Relaxed crystal structures

ZrTiSb (I4/mmm), relaxed in r2SCAN:
{"group": "I4/mmm", "cell": {"a": 3.982, "c": 15.588}, "sites": [["Ti", "4c", 0, 0.5, 0], ["Zr", "4e", 0, 0, 0.3211], ["Sb", "4e", 0, 0, 0.1302]]}

Zr5RuSb2 (I4/mcm), relaxed in r2SCAN:
{"group": "I4/mcm", "cell": {"a": 11.088, "c": 5.651}, "sites": [["Zr", "4b", 0, 0.5, 0.25], ["Zr", "16k", 0.0732, 0.2055, 0], ["Ru", "4a", 0, 0, 0.25], ["Sb", "8h", 0.1628, 0.6628, 0]]}

Zr6RhSb2 (P-62m), relaxed in r2SCAN:
{"group": "P-62m", "cell": {"a": 7.876, "c": 3.647}, "sites": [["Zr", "3g", 0.2483, 0, 0.5], ["Zr", "3f", 0.5936, 0, 0], ["Rh", "1a", 0, 0, 0], ["Sb", "2d", "1/3", "2/3", 0.5]]}

Zr6BeSb2 (P-62m), relaxed in r2SCAN:
{"group": "P-62m", "cell": {"a": 7.642, "c": 3.799}, "sites": [["Zr", "3g", 0.2351, 0, 0.5], ["Zr", "3f", 0.6005, 0, 0], ["Be", "1a", 0, 0, 0], ["Sb", "2d", "1/3", "2/3", 0.5]]}

Zr6SiSb2 (P-62m), relaxed in r2SCAN:
{"group": "P-62m", "cell": {"a": 7.563, "c": 3.949}, "sites": [["Zr", "3g", 0.2413, 0, 0.5], ["Zr", "3f", 0.6043, 0, 0], ["Si", "1a", 0, 0, 0], ["Sb", "2d", "1/3", "2/3", 0.5]]}

Zr6Sb2As (P-62m), relaxed in r2SCAN:
{"group": "P-62m", "cell": {"a": 7.603, "c": 3.91}, "sites": [["Zr", "3g", 0.2464, 0, 0.5], ["Zr", "3f", 0.6051, 0, 0], ["As", "1a", 0, 0, 0], ["Sb", "2d", "1/3", "2/3", 0.5]]}
